Relaxed structures from a DFT study of an O vacancy near the interface of orthorhombic Hf0.5Zr0.5O2(100) on amorphous SiO2

They can include metastable forms and reference structures, such as a clean host or a free molecule. Learned potentials proposed many of the starting structures, and made any amorphous part.

A periodic cell (Hf25O173Si37Zr25, charge +1, net moment 1 μB), relaxed in HSE06:
260
Lattice="11.3069 0 0 0.0483 11.343 0 0 0 25.8547" pbc="T T T"
O 9.706 7.951 0.024
O 2.907 5.974 0.126
O 11.231 10.207 0.093
O 6.736 1.046 0.205
O 4.998 7.607 0.192
O 7.295 8.845 0.235
O 9.31 1.884 0.294
O 0.386 6.772 0.295
O 4.889 4.099 0.419
O 2.484 10.875 0.425
Hf 3.579 9.173 0.928
Zr 2.414 1.811 0.981
Zr 9.117 4.118 0.962
Hf 1.117 4.966 0.962
Zr 11.284 8.537 1.238
Zr 4.649 5.806 1.297
Zr 6.793 10.663 1.316
Hf 10.441 0.578 1.419
Hf 5.915 2.761 1.385
Hf 8.211 7.379 1.382
O 8.759 10.761 1.762
O 4.223 1.626 1.857
O 10.918 3.728 1.874
O 6.591 6.184 1.863
O 1.876 8.527 1.895
O 5.235 10.138 2.44
O 0.898 1.066 2.452
O 7.683 3.328 2.45
O 2.002 3.378 2.483
O 3.139 5.581 2.613
O 8.881 5.607 2.591
O 4.165 7.894 2.615
O 9.844 7.933 2.57
O 10.975 10.207 2.693
O 6.485 1.033 2.765
O 0.681 6.246 2.917
O 7.425 8.742 2.915
O 5.274 4.079 3.004
O 9.807 1.617 3.12
O 2.986 10.855 3.392
Zr 0.243 2.837 3.627
Zr 2.42 7.352 3.6
Zr 4.608 0.572 3.703
Zr 7.053 5.127 3.658
Zr 9.205 9.697 3.725
Hf 7.957 1.825 4.026
Hf 3.411 4.102 4.016
Hf 10.287 6.318 4.022
Hf 5.611 8.626 3.961
Hf 1.139 10.871 3.96
O 10.358 4.265 4.525
O 5.837 6.568 4.459
O 1.252 8.818 4.522
O 8.089 11.123 4.55
O 3.523 2.047 4.564
O 0.64 1.244 5.066
O 7.307 3.568 5.066
O 2.758 5.84 5.094
O 9.562 8.111 5.057
O 5.032 10.376 5.113
O 1.656 3.6 5.239
O 8.472 5.839 5.223
O 3.943 8.093 5.245
O 10.691 10.401 5.279
O 6.194 1.309 5.35
O 6.97 8.854 5.646
O 9.227 2.051 5.738
O 4.694 4.298 5.71
O 0.185 6.566 5.712
Zr 2.31 1.935 6.346
Zr 9.117 4.105 6.303
Zr 4.584 6.349 6.267
Zr 0.073 8.655 6.28
Zr 6.862 10.909 6.311
Hf 10.371 0.652 6.639
Hf 8.117 7.452 6.593
Hf 5.863 2.909 6.671
Hf 1.354 5.19 6.656
Hf 3.703 9.648 6.66
O 6.425 6.269 7.105
O 1.933 8.617 7.128
O 4.143 1.783 7.207
O 10.953 4.023 7.181
O 8.682 10.882 7.194
O 0.844 1.16 7.596
O 9.892 7.986 7.64
O 7.634 3.46 7.716
O 3.142 5.71 7.674
O 5.428 10.252 7.696
O 8.773 5.722 7.841
O 11.036 10.248 7.832
O 1.996 3.437 7.936
O 4.278 8.025 7.851
O 6.521 1.193 7.986
O 0.759 6.32 8.335
O 7.526 8.603 8.311
O 3.057 10.884 8.272
O 9.784 1.794 8.419
O 5.248 4.003 8.411
Zr 6.947 5.251 8.916
Zr 2.501 7.458 8.889
Zr 9.227 9.764 8.896
Zr 4.756 0.673 8.973
Zr 0.176 2.923 8.966
Hf 1.23 10.856 9.147
Hf 10.209 6.452 9.185
Hf 5.723 8.738 9.315
Hf 7.94 1.959 9.361
Hf 3.44 4.068 9.366
O 1.224 8.805 9.643
O 5.71 6.646 9.674
O 10.324 4.391 9.831
O 3.546 2.003 9.992
O 8.313 11.312 9.976
O 0.648 1.251 10.095
O 2.738 5.858 10.248
O 9.61 8.189 10.23
O 5.147 10.502 10.263
O 7.312 3.739 10.404
O 8.422 6.005 10.4
O 10.728 10.411 10.361
O 3.901 8.231 10.527
O 6.202 1.486 10.628
O 1.616 3.574 10.624
O 7.04 9.002 10.931
O 4.675 4.345 11.042
O 11.328 6.59 11.006
O 9.169 2.247 11.137
O 2.286 10.883 11.081
Zr 4.457 6.443 11.447
Zr 0.138 8.7 11.448
Zr 2.177 1.581 11.515
Zr 9.042 4.311 11.502
Hf 9.985 0.44 11.669
Zr 6.741 11.005 11.694
Hf 8.245 7.592 11.84
Hf 1.229 5.294 11.86
Hf 5.905 3.081 12.118
O 6.387 6.427 12.142
O 1.836 8.286 12.266
Hf 3.365 9.553 12.31
O 10.865 4.018 12.52
O 0.276 1.512 12.587
O 8.453 11.168 12.598
O 3.009 5.848 12.824
O 9.903 8.215 12.877
O 10.963 10.36 12.939
O 3.462 0.991 12.956
O 8.778 5.842 12.987
O 6.072 1.303 13.132
O 5.184 10.423 13.09
O 7.451 3.855 13.219
O 4.622 7.788 13.161
O 1.886 3.298 13.275
Si 0.274 2.888 13.415
O 7.294 8.333 13.514
O 4.516 3.438 13.556
Si 6.111 7.287 13.559
Si 4.786 0.532 13.787
O 0.809 5.883 13.77
Si 10.346 9.306 14.024
Si 7.812 5.196 14.146
O 2.718 9.89 14.167
Si 2.286 6.152 14.321
Si 3.159 3.529 14.388
O 6.487 6.069 14.6
O 0.327 8.747 14.801
O 11.013 2.661 14.857
O 9.218 9.61 15.137
O 2.898 4.912 15.166
O 2.552 7.471 15.181
Si 1.891 8.956 15.176
O 4.751 0.686 15.408
O 2.861 2.37 15.476
O 8.687 5.008 15.48
O 0.353 0.289 15.993
Si 11.043 1.758 16.198
Si 4.095 1.84 16.374
O 9.532 7.358 16.445
O 5.056 3.151 16.535
O 9.495 1.57 16.61
Si 9.231 8.945 16.633
Si 9.409 5.776 16.726
O 1.803 9.564 16.691
O 10.799 5.01 17.048
Si 0.564 10.493 17.16
O 0.534 2.631 17.295
O 7.486 3.059 17.342
O 7.809 9.142 17.43
O 10.474 9.673 17.394
Si 6.027 3.577 17.757
O 3.662 1.401 17.876
Si 8.695 2.162 17.878
Si 11.083 3.807 18.11
O 6.085 5.155 18.137
O 8.622 5.573 18.102
O 0.881 11.31 18.523
O 8.093 0.939 18.725
O 9.737 3.097 18.701
Si 7.091 8.905 18.894
Si 7.325 5.801 18.997
O 5.533 2.753 19.053
O 5.477 9.056 19.173
Si 4.237 1.841 19.347
O 0.681 4.308 19.32
O 7.311 7.37 19.298
O 1.309 6.865 19.682
O 7.805 9.939 19.909
Si 8.468 0.036 20.004
Si 0.332 10.905 19.99
O 4.695 0.523 20.135
O 0.569 9.328 20.061
O 10.088 11.21 20.104
O 3.283 2.637 20.404
O 7.448 5.028 20.402
Si 1.17 5.405 20.363
O 3.1 8.698 20.407
Si 1.569 8.199 20.562
Si 4.705 8.779 20.593
O 2.623 5.061 20.948
O 0.999 0.359 21.183
O 8.02 0.83 21.313
O 5.073 4.319 21.263
O 5.22 7.43 21.332
Si 3.557 3.869 21.453
O 0.17 5.503 21.64
Si 4.692 0.145 21.712
Si 6.592 4.579 21.69
O 5.069 9.92 21.688
O 1.089 7.905 22.089
O 7.246 3.225 22.252
O 3.279 0.399 22.398
Si 7.251 1.632 22.441
O 5.756 1.036 22.538
Si 1.705 0.588 22.598
O 6.542 5.749 22.814
Si 0.46 6.588 22.809
Si 5.504 6.991 22.861
O 3.338 3.621 23.049
O 1.381 2.057 23.202
O 4.13 6.629 23.62
O 10.424 6.742 23.689
O 6.205 8.192 23.722
O 1.28 10.85 23.725
O 8.071 1.382 23.819
O 1.632 6.15 23.823
Si 2.49 2.801 24.159
Si 2.857 6.865 24.606
O 3.302 1.708 25.015
O 2.702 8.402 25.102
Si 5.933 8.648 25.222
Si 7.918 1.887 25.314
Si 10.215 6.422 25.275
Si 1.173 11.043 25.306
O 1.86 3.543 25.525
O 10.697 4.788 25.561
O 5.233 10.057 25.632
O 7.436 3.387 25.684
O 0.604 1.165 25.804
O 8.654 5.879 25.823

A periodic cell (Hf25O173Si37Zr25), relaxed in HSE06:
260
Lattice="11.3069 0 0 0.0483 11.343 0 0 0 25.8547" pbc="T T T"
O 9.698 7.965 0.025
O 11.213 10.23 0.069
O 6.742 1.051 0.202
O 2.896 5.984 0.15
O 4.977 7.627 0.228
O 9.314 1.88 0.296
O 0.365 6.773 0.314
O 7.283 8.844 0.257
O 4.894 4.11 0.42
O 2.463 10.898 0.4
Zr 2.41 1.823 0.974
Zr 9.116 4.115 0.968
Hf 1.104 4.967 0.971
Hf 3.572 9.247 1.025
Zr 11.292 8.57 1.222
Zr 4.651 5.818 1.306
Zr 6.82 10.676 1.313
Hf 10.459 0.59 1.446
Hf 5.906 2.762 1.39
Hf 8.224 7.385 1.404
O 4.226 1.608 1.818
O 8.781 10.753 1.768
O 10.914 3.711 1.863
O 6.593 6.192 1.875
O 1.867 8.462 1.886
O 7.684 3.318 2.447
O 5.288 10.092 2.421
O 0.923 1.083 2.463
O 2.011 3.396 2.458
O 3.178 5.58 2.643
O 8.885 5.604 2.596
O 4.16 7.899 2.647
O 9.887 7.925 2.571
O 11.016 10.219 2.7
O 6.462 1.019 2.773
O 0.698 6.171 2.931
O 7.469 8.707 2.945
O 5.285 4.061 3.006
O 9.798 1.621 3.119
O 2.997 10.749 3.123
Zr 0.259 2.839 3.63
Zr 2.425 7.33 3.614
Zr 4.557 0.508 3.672
Zr 7.057 5.116 3.66
Zr 9.252 9.694 3.73
Hf 7.947 1.808 4.029
Hf 3.42 4.092 4.028
Hf 10.305 6.302 4.028
Hf 5.641 8.595 3.964
Hf 1.237 10.865 3.995
O 3.51 2.023 4.49
O 10.353 4.25 4.529
O 5.837 6.546 4.473
O 1.254 8.797 4.503
O 8.1 11.106 4.541
O 0.578 1.252 5.039
O 7.306 3.559 5.064
O 2.76 5.826 5.115
O 9.575 8.096 5.059
O 5.057 10.34 5.057
O 1.672 3.563 5.232
O 8.476 5.828 5.226
O 3.944 8.089 5.255
O 10.697 10.384 5.274
O 6.204 1.295 5.363
O 9.205 2.038 5.748
O 4.699 4.285 5.712
O 0.198 6.547 5.715
O 6.978 8.834 5.656
Zr 2.326 1.8 6.286
Zr 9.116 4.089 6.3
Zr 4.579 6.36 6.281
Zr 0.088 8.653 6.273
Zr 6.863 10.891 6.301
Hf 10.376 0.639 6.619
Hf 8.128 7.439 6.59
Hf 3.646 9.712 6.596
Hf 5.864 2.896 6.666
Hf 1.366 5.146 6.659
O 6.427 6.264 7.112
O 1.933 8.601 7.128
O 4.151 1.771 7.19
O 10.946 4.011 7.179
O 8.68 10.87 7.189
O 0.829 1.151 7.592
O 9.896 7.98 7.64
O 7.632 3.455 7.72
O 3.15 5.689 7.685
O 5.399 10.259 7.653
O 8.775 5.713 7.843
O 11.03 10.238 7.832
O 4.269 8.017 7.857
O 6.527 1.182 7.996
O 1.985 3.429 7.96
O 0.764 6.306 8.333
O 7.521 8.607 8.309
O 3.057 10.881 8.301
O 9.779 1.786 8.42
O 5.25 3.989 8.418
Zr 6.943 5.244 8.911
Zr 2.506 7.457 8.873
Zr 9.224 9.759 8.887
Zr 4.749 0.669 8.956
Zr 0.182 2.909 8.953
Hf 1.224 10.852 9.136
Hf 10.217 6.444 9.176
Hf 5.706 8.734 9.281
Hf 7.94 1.953 9.354
Hf 3.429 4.064 9.351
O 1.227 8.801 9.646
O 5.709 6.642 9.677
O 10.328 4.386 9.831
O 3.548 1.997 9.994
O 8.317 11.308 9.981
O 0.65 1.243 10.097
O 2.738 5.856 10.25
O 9.61 8.182 10.226
O 5.165 10.496 10.237
O 7.312 3.735 10.408
O 8.422 6.001 10.397
O 10.726 10.406 10.36
O 3.9 8.23 10.539
O 6.205 1.482 10.635
O 1.618 3.567 10.638
O 7.033 8.994 10.928
O 4.673 4.34 11.047
O 11.326 6.587 11.005
O 9.17 2.244 11.141
O 2.288 10.877 11.093
Zr 4.46 6.436 11.44
Zr 0.135 8.695 11.438
Zr 2.18 1.579 11.509
Zr 9.048 4.309 11.493
Hf 9.98 0.437 11.663
Zr 6.742 10.996 11.68
Hf 8.239 7.591 11.826
Hf 1.233 5.292 11.851
Hf 5.908 3.077 12.109
O 6.389 6.42 12.144
O 1.824 8.279 12.279
Hf 3.357 9.538 12.303
O 10.865 4.02 12.52
O 0.273 1.511 12.591
O 8.452 11.16 12.597
O 3.008 5.848 12.824
O 9.896 8.216 12.873
O 10.961 10.361 12.939
O 3.46 1.012 12.965
O 8.782 5.841 12.985
O 6.076 1.301 13.135
O 5.169 10.426 13.076
O 7.452 3.851 13.223
O 4.622 7.779 13.168
O 1.888 3.3 13.279
Si 0.277 2.89 13.409
O 7.294 8.33 13.514
O 4.525 3.442 13.566
Si 6.112 7.283 13.557
Si 4.785 0.536 13.779
O 0.806 5.88 13.769
Si 10.337 9.307 14.015
Si 7.814 5.195 14.139
O 2.713 9.888 14.17
Si 2.281 6.152 14.316
Si 3.162 3.534 14.383
O 6.492 6.069 14.603
O 0.311 8.753 14.81
O 11.023 2.677 14.859
O 9.208 9.612 15.132
O 2.898 4.916 15.166
O 2.537 7.47 15.187
Si 1.88 8.957 15.173
O 4.752 0.687 15.405
O 2.864 2.38 15.482
O 8.686 5.012 15.481
O 0.353 0.301 15.99
Si 11.051 1.774 16.196
Si 4.099 1.843 16.369
O 5.063 3.152 16.54
O 9.521 7.365 16.456
O 9.503 1.584 16.609
Si 9.221 8.953 16.628
Si 9.402 5.78 16.726
O 1.791 9.568 16.691
O 10.795 5.02 17.055
Si 0.553 10.501 17.152
O 0.537 2.645 17.301
O 7.492 3.065 17.347
O 7.798 9.153 17.431
O 10.46 9.687 17.391
Si 6.031 3.578 17.761
O 3.668 1.404 17.874
Si 8.701 2.168 17.878
Si 11.082 3.818 18.116
O 8.619 5.573 18.106
O 6.085 5.155 18.15
O 0.86 11.327 18.514
O 8.104 0.939 18.719
O 9.74 3.102 18.708
Si 7.085 8.913 18.897
Si 7.325 5.807 19.005
O 5.544 2.749 19.056
O 5.472 9.057 19.187
Si 4.24 1.844 19.346
O 0.67 4.325 19.332
O 7.311 7.377 19.295
O 1.299 6.88 19.692
O 7.798 9.948 19.911
Si 8.463 0.044 20.008
Si 0.328 10.924 19.987
O 4.692 0.527 20.136
O 0.581 9.349 20.053
O 10.082 11.208 20.124
O 3.288 2.649 20.397
O 7.452 5.05 20.418
Si 1.17 5.419 20.375
O 3.101 8.7 20.425
Si 1.564 8.214 20.573
Si 4.705 8.785 20.613
O 2.632 5.074 20.932
O 1 0.392 21.164
O 8.005 0.85 21.305
O 5.076 4.332 21.252
Si 3.561 3.882 21.448
O 5.22 7.442 21.359
Si 4.686 0.158 21.717
Si 6.588 4.597 21.702
O 0.188 5.513 21.663
O 5.07 9.934 21.698
O 1.065 7.931 22.092
O 7.242 3.24 22.257
O 3.268 0.409 22.389
Si 7.245 1.647 22.446
O 5.748 1.055 22.538
Si 1.695 0.617 22.589
O 6.526 5.757 22.832
Si 0.461 6.61 22.832
Si 5.493 7.006 22.895
O 3.34 3.638 23.039
O 1.378 2.09 23.18
O 4.12 6.652 23.651
O 10.417 6.75 23.698
O 1.252 10.882 23.705
O 8.07 1.39 23.816
O 1.636 6.202 23.845
O 6.195 8.203 23.754
Si 2.487 2.821 24.153
Si 2.853 6.912 24.655
O 3.294 1.716 24.991
O 2.702 8.443 25.15
Si 7.926 1.893 25.317
Si 10.207 6.428 25.288
Si 5.909 8.662 25.257
Si 1.155 11.068 25.291
O 1.859 3.56 25.511
O 10.691 4.789 25.556
O 5.226 10.08 25.646
O 7.441 3.393 25.677
O 0.595 1.189 25.801
O 8.653 5.884 25.835

A periodic cell (Hf25O173Si37Zr25, charge -1, net moment 1 μB), relaxed in HSE06:
260
Lattice="11.3069 0 0 0.0483 11.343 0 0 0 25.8547" pbc="T T T"
O 9.7 7.939 0.021
O 11.212 10.204 0.062
O 6.732 1.037 0.208
O 2.9 5.964 0.153
O 4.982 7.598 0.22
O 9.309 1.864 0.303
O 0.37 6.75 0.31
O 7.285 8.827 0.255
O 4.887 4.085 0.423
O 2.46 10.877 0.404
Zr 2.403 1.803 0.991
Zr 9.118 4.093 0.991
Hf 1.102 4.945 1.002
Hf 3.577 9.232 1.036
Zr 11.291 8.547 1.224
Zr 4.644 5.791 1.322
Zr 6.811 10.662 1.321
Hf 5.884 2.738 1.413
Hf 8.224 7.362 1.403
Hf 10.453 0.579 1.461
O 4.211 1.58 1.826
O 8.771 10.747 1.768
O 10.915 3.682 1.877
O 6.589 6.177 1.876
O 1.869 8.433 1.871
O 5.268 10.052 2.393
O 0.924 1.057 2.467
O 7.677 3.29 2.452
O 2.006 3.369 2.462
O 3.158 5.541 2.648
O 8.879 5.582 2.599
O 4.16 7.85 2.627
O 9.883 7.902 2.567
O 11.001 10.194 2.686
O 6.444 0.992 2.789
O 0.69 6.139 2.918
O 7.467 8.696 2.928
O 5.277 4.051 3.004
O 9.793 1.597 3.13
O 2.986 10.687 3.128
Zr 2.425 7.294 3.608
Zr 4.525 0.468 3.715
Zr 0.282 2.81 3.666
Zr 7.05 5.093 3.665
Zr 9.243 9.675 3.733
Hf 5.647 8.558 3.938
Hf 7.937 1.785 4.033
Hf 10.312 6.283 4.04
Hf 1.218 10.807 3.995
Hf 3.398 4.061 4.07
O 3.508 2.013 4.482
O 10.35 4.232 4.528
O 5.841 6.533 4.471
O 1.202 8.733 4.461
O 8.084 11.09 4.538
O 0.586 1.199 5.035
O 5.109 10.27 5.015
O 7.306 3.542 5.06
O 2.754 5.81 5.122
O 9.575 8.072 5.053
O 1.666 3.526 5.243
O 8.47 5.815 5.227
O 3.922 8.076 5.217
O 10.649 10.366 5.257
O 6.189 1.282 5.395
O 6.996 8.814 5.642
O 9.208 2.033 5.743
O 4.727 4.308 5.703
O 0.19 6.517 5.722
Zr 2.413 1.492 6.288
Zr 9.116 4.082 6.296
Zr 4.574 6.372 6.278
Zr 0.102 8.655 6.263
Zr 6.855 10.865 6.297
Hf 3.605 9.743 6.518
Hf 10.383 0.64 6.606
Hf 8.139 7.437 6.584
Hf 5.87 2.921 6.677
Hf 1.371 5.093 6.658
O 6.427 6.288 7.115
O 1.944 8.562 7.11
O 10.918 4.024 7.192
O 8.674 10.884 7.186
O 4.162 1.934 7.281
O 0.781 1.206 7.617
O 9.891 8.002 7.638
O 5.353 10.301 7.639
O 7.636 3.474 7.726
O 3.162 5.692 7.679
O 8.775 5.731 7.848
O 4.268 8.042 7.844
O 11.029 10.249 7.823
O 6.531 1.198 8.012
O 1.925 3.517 8.06
O 2.988 11.063 8.129
O 0.761 6.326 8.328
O 7.507 8.648 8.295
O 9.756 1.796 8.422
O 5.276 4.052 8.437
Zr 2.499 7.461 8.846
Zr 4.751 0.71 8.936
Zr 6.944 5.275 8.91
Zr 9.217 9.78 8.871
Zr 0.168 2.928 8.959
Hf 1.207 10.902 9.116
Hf 10.224 6.463 9.164
Hf 3.434 4.076 9.336
Hf 5.688 8.762 9.258
Hf 7.941 1.978 9.352
O 1.249 8.846 9.628
O 5.715 6.68 9.682
O 10.329 4.418 9.85
O 3.554 2.02 10.016
O 8.313 11.328 9.989
O 0.632 1.264 10.12
O 2.742 5.865 10.245
O 9.611 8.204 10.218
O 5.138 10.521 10.223
O 10.724 10.431 10.347
O 7.314 3.759 10.419
O 8.424 6.028 10.404
O 3.897 8.253 10.534
O 6.2 1.505 10.637
O 1.621 3.575 10.697
O 7.026 9.022 10.922
O 0.036 6.619 10.996
O 2.312 10.907 11.048
O 9.172 2.269 11.148
O 4.68 4.367 11.062
Zr 4.463 6.457 11.429
Zr 0.141 8.72 11.41
Zr 2.178 1.61 11.51
Zr 9.046 4.335 11.494
Hf 9.977 0.461 11.653
Zr 6.745 11.018 11.665
Hf 1.235 5.31 11.846
Hf 8.236 7.619 11.813
Hf 5.906 3.099 12.101
O 6.394 6.442 12.144
O 1.824 8.32 12.273
Hf 3.365 9.568 12.266
O 10.856 4.046 12.54
O 0.264 1.529 12.605
O 8.448 11.185 12.597
O 3.008 5.868 12.821
O 9.901 8.236 12.861
O 10.963 10.383 12.929
O 3.448 1.023 12.973
O 8.78 5.869 12.991
O 6.071 1.321 13.135
O 5.169 10.445 13.064
O 7.443 3.875 13.231
O 4.623 7.801 13.16
O 1.877 3.315 13.309
Si 0.267 2.91 13.418
Si 6.113 7.309 13.549
O 7.295 8.356 13.512
O 4.519 3.451 13.575
Si 4.781 0.551 13.769
O 0.809 5.904 13.772
Si 10.345 9.323 14
Si 7.807 5.221 14.134
O 2.725 9.912 14.152
Si 2.287 6.172 14.31
Si 3.159 3.552 14.392
O 6.492 6.1 14.606
O 0.319 8.778 14.803
O 11.006 2.69 14.868
Si 1.893 8.979 15.149
O 9.219 9.618 15.129
O 2.902 4.94 15.17
O 2.546 7.492 15.178
O 4.751 0.699 15.401
O 2.865 2.403 15.5
O 8.678 5.027 15.482
O 0.356 0.311 15.99
Si 11.049 1.78 16.196
Si 4.105 1.852 16.367
O 5.074 3.158 16.545
O 9.534 7.37 16.46
O 9.505 1.579 16.627
Si 9.235 8.959 16.621
Si 9.404 5.785 16.723
O 1.808 9.583 16.675
O 10.794 5.021 17.054
Si 0.567 10.505 17.144
O 0.536 2.645 17.305
O 7.501 3.075 17.358
O 7.812 9.155 17.434
O 10.474 9.691 17.388
Si 6.037 3.583 17.766
O 3.679 1.408 17.874
Si 8.706 2.174 17.892
Si 11.087 3.822 18.117
O 8.624 5.579 18.106
O 6.089 5.16 18.156
O 0.88 11.32 18.514
O 8.098 0.954 18.739
O 9.746 3.108 18.719
Si 7.094 8.912 18.896
Si 7.333 5.809 19.008
O 5.55 2.752 19.061
O 5.48 9.048 19.188
Si 4.248 1.843 19.346
O 0.682 4.329 19.327
O 7.325 7.379 19.302
O 1.316 6.876 19.698
O 7.801 9.951 19.912
Si 8.471 0.044 20.015
Si 0.34 10.919 19.984
O 4.7 0.521 20.13
O 0.59 9.344 20.057
O 10.09 11.203 20.1
O 3.296 2.641 20.402
O 7.457 5.045 20.417
Si 1.183 5.414 20.379
O 3.108 8.697 20.435
Si 1.571 8.209 20.584
Si 4.714 8.777 20.617
O 2.644 5.063 20.935
O 0.997 0.386 21.17
O 8.029 0.833 21.326
O 5.084 4.318 21.261
O 5.228 7.433 21.36
Si 3.567 3.869 21.461
Si 4.691 0.153 21.712
Si 6.598 4.587 21.703
O 0.197 5.504 21.661
O 5.085 9.931 21.693
O 1.06 7.921 22.096
O 7.26 3.229 22.247
O 3.27 0.396 22.376
O 5.753 1.055 22.526
Si 7.254 1.638 22.456
Si 1.698 0.608 22.596
O 6.539 5.749 22.829
Si 0.468 6.594 22.84
Si 5.499 6.993 22.9
O 3.344 3.622 23.047
O 1.382 2.084 23.177
O 4.126 6.627 23.646
O 10.422 6.718 23.701
O 1.256 10.873 23.707
O 8.063 1.383 23.83
O 1.651 6.186 23.837
O 6.199 8.191 23.752
Si 2.487 2.806 24.168
Si 2.864 6.894 24.662
O 3.288 1.69 24.991
O 2.714 8.427 25.138
Si 7.916 1.884 25.335
Si 10.211 6.399 25.298
Si 5.909 8.643 25.261
Si 1.152 11.05 25.299
O 1.861 3.544 25.52
O 10.693 4.764 25.57
O 5.225 10.061 25.634
O 7.436 3.382 25.688
O 0.588 1.17 25.803
O 8.656 5.858 25.838
